Relaxed structures: F-43m YPtSb(110) on F-43m AlP(110)

2 cells of YPtSb(110) on 3 of AlP(110), with [001] along [1-1-2]; the film is strained by +1.9% and +1.9% in the plane and −1.4% along its normal. The learned potential PET-MAD placed the film on the substrate, for up to three pairs of terminations. DFT then relaxed up to 6 Å on each side of the interface, with the rest of the substrate held and the rest of the film rigid, and the same atoms of each slab alone.

The interface (30 Al, 30 P, 20 Pt, 20 Sb and 20 Y atoms), relaxed in r2SCAN+rVV10:
120
Lattice="3.8633 5.4636 0 -7.7267 5.4636 0 0 0 53.76" pbc="T T F"
P -0.005 1.223 6.64
P -3.868 6.686 6.64
P -0.005 6.686 6.64
Al -1.936 2.326 7.247
Al -5.799 7.79 7.247
Al -1.936 7.79 7.247
Al -0.001 0.003 8.662
Al -3.864 5.466 8.662
Al -0.001 5.466 8.662
P -5.797 4.099 8.756
P -1.934 4.099 8.756
P 1.93 4.099 8.756
P 0 1.342 10.655
Al -1.93 2.717 10.694
P -3.863 6.806 10.655
P 0 6.806 10.655
Al -5.794 8.181 10.694
Al -1.93 8.181 10.694
Al 0 0 12.602
P -5.795 4.098 12.602
P -1.932 4.098 12.602
P 1.932 4.098 12.602
Al -3.863 5.464 12.602
Al 0 5.464 12.602
P 0 1.366 14.533
Al -1.932 2.732 14.533
Al 1.932 2.732 14.533
P -3.863 6.83 14.533
P 0 6.83 14.533
Al -1.932 8.195 14.533
Al 0 0 16.465
P -5.795 4.098 16.465
P -1.932 4.098 16.465
P 1.932 4.098 16.465
Al -3.863 5.464 16.465
Al 0 5.464 16.465
P 0 1.366 18.397
Al -1.932 2.732 18.397
Al 1.932 2.732 18.397
P -3.863 6.83 18.397
P 0 6.83 18.397
Al -1.932 8.195 18.397
P -1.937 4.148 20.255
P 1.919 4.076 20.333
Al 0.005 5.476 20.33
Al -3.862 10.884 20.314
P -5.776 4.088 20.37
Al -3.868 5.504 20.379
Al -1.867 2.689 22.07
P -0.016 1.292 22.239
Al 1.88 2.707 22.269
P 0.03 6.887 22.25
P -3.843 6.877 22.367
Al -1.906 8.245 22.365
P -1.77 4.059 23.908
Al -3.713 5.26 24.105
Al 0.098 5.42 24.077
P -5.866 4.335 24.211
P 1.851 3.905 24.258
Al 3.571 5.534 24.287
Y -5.585 7.176 26.203
Pt -4.683 4.45 26.371
Y -1.788 3.909 26.537
Sb 0.28 6.758 26.485
Pt -0.646 1.221 26.552
Sb -3.479 9.573 26.771
Sb -3.648 5.474 28.715
Y -1.619 8.116 28.738
Sb 0.254 2.655 28.773
Pt -0.749 5.381 28.795
Y 2.117 5.384 28.794
Pt -4.579 8.104 28.814
Pt -0.728 1.293 31.057
Pt -4.591 4.025 31.057
Y -1.712 4.003 31.056
Y -5.575 6.735 31.056
Sb 0.235 6.759 31.057
Sb -3.628 9.491 31.057
Sb 0.235 2.662 33.345
Sb -3.628 5.393 33.345
Pt -0.728 5.391 33.346
Y 2.152 5.369 33.345
Pt -4.591 8.123 33.346
Y -1.712 8.101 33.345
Pt -0.728 1.293 35.634
Pt -4.591 4.025 35.634
Y -1.712 4.003 35.633
Y -5.575 6.735 35.633
Sb 0.235 6.759 35.633
Sb -3.628 9.491 35.633
Sb 0.235 2.662 37.921
Sb -3.628 5.393 37.921
Pt -0.728 5.391 37.922
Y 2.152 5.369 37.921
Pt -4.591 8.123 37.922
Y -1.712 8.101 37.921
Pt -0.728 1.293 40.21
Pt -4.591 4.025 40.21
Y -1.712 4.003 40.209
Y -5.575 6.735 40.209
Sb 0.235 6.759 40.21
Sb -3.628 9.491 40.21
Sb 0.235 2.662 42.498
Sb -3.628 5.393 42.498
Pt -0.728 5.391 42.498
Y 2.152 5.369 42.497
Pt -4.591 8.123 42.498
Y -1.712 8.101 42.497
Pt -0.757 1.26 44.803
Pt -4.62 3.992 44.803
Y -1.732 3.976 44.779
Y -5.596 6.708 44.779
Sb 0.247 6.772 44.767
Sb -3.617 9.504 44.767
Pt -0.743 5.365 46.854
Pt -4.606 8.097 46.854
Y 2.147 5.357 47.037
Y -1.716 8.089 47.037
Sb 0.241 2.667 47.152
Sb -3.622 5.399 47.152

The strained slab of F-43m YPtSb(110) alone (20 Pt, 20 Sb and 20 Y atoms), relaxed in r2SCAN+rVV10:
60
Lattice="3.8633 5.4636 0 -7.7267 5.4636 0 0 0 34.56" pbc="T T F"
Sb 0.257 6.78 6.88
Sb -3.607 9.511 6.88
Y -1.69 4.026 7.018
Y -5.554 6.758 7.018
Pt -0.692 1.34 7.22
Pt -4.555 4.072 7.22
Sb 0.282 2.717 9.274
Sb -3.582 5.449 9.274
Pt -0.747 5.36 9.284
Y 2.164 5.38 9.253
Pt -4.61 8.092 9.284
Y -1.699 8.111 9.253
Pt -0.707 1.313 11.559
Pt -4.571 4.045 11.559
Y -1.691 4.024 11.558
Y -5.554 6.756 11.558
Sb 0.256 6.78 11.559
Sb -3.607 9.512 11.559
Sb 0.256 2.682 13.847
Sb -3.607 5.414 13.847
Pt -0.707 5.411 13.847
Y 2.172 5.39 13.846
Pt -4.571 8.143 13.847
Y -1.691 8.122 13.846
Pt -0.707 1.313 16.135
Pt -4.571 4.045 16.135
Y -1.691 4.024 16.134
Y -5.554 6.756 16.134
Sb 0.256 6.78 16.135
Sb -3.607 9.512 16.135
Sb 0.256 2.682 18.423
Sb -3.607 5.414 18.423
Pt -0.707 5.411 18.423
Y 2.172 5.39 18.422
Pt -4.571 8.143 18.423
Y -1.691 8.122 18.422
Pt -0.707 1.313 20.712
Pt -4.571 4.045 20.712
Y -1.691 4.024 20.71
Y -5.554 6.756 20.71
Sb 0.256 6.78 20.711
Sb -3.607 9.512 20.711
Sb 0.256 2.682 22.999
Sb -3.607 5.414 22.999
Pt -0.707 5.411 23
Y 2.172 5.39 22.999
Pt -4.571 8.143 23
Y -1.691 8.122 22.999
Pt -0.736 1.281 25.305
Pt -4.599 4.012 25.305
Y -1.712 3.997 25.281
Y -5.575 6.729 25.281
Sb 0.267 6.793 25.268
Sb -3.596 9.524 25.268
Pt -0.722 5.385 27.355
Pt -4.585 8.117 27.355
Y 2.168 5.377 27.539
Y -1.695 8.109 27.539
Sb 0.262 2.687 27.654
Sb -3.601 5.419 27.654
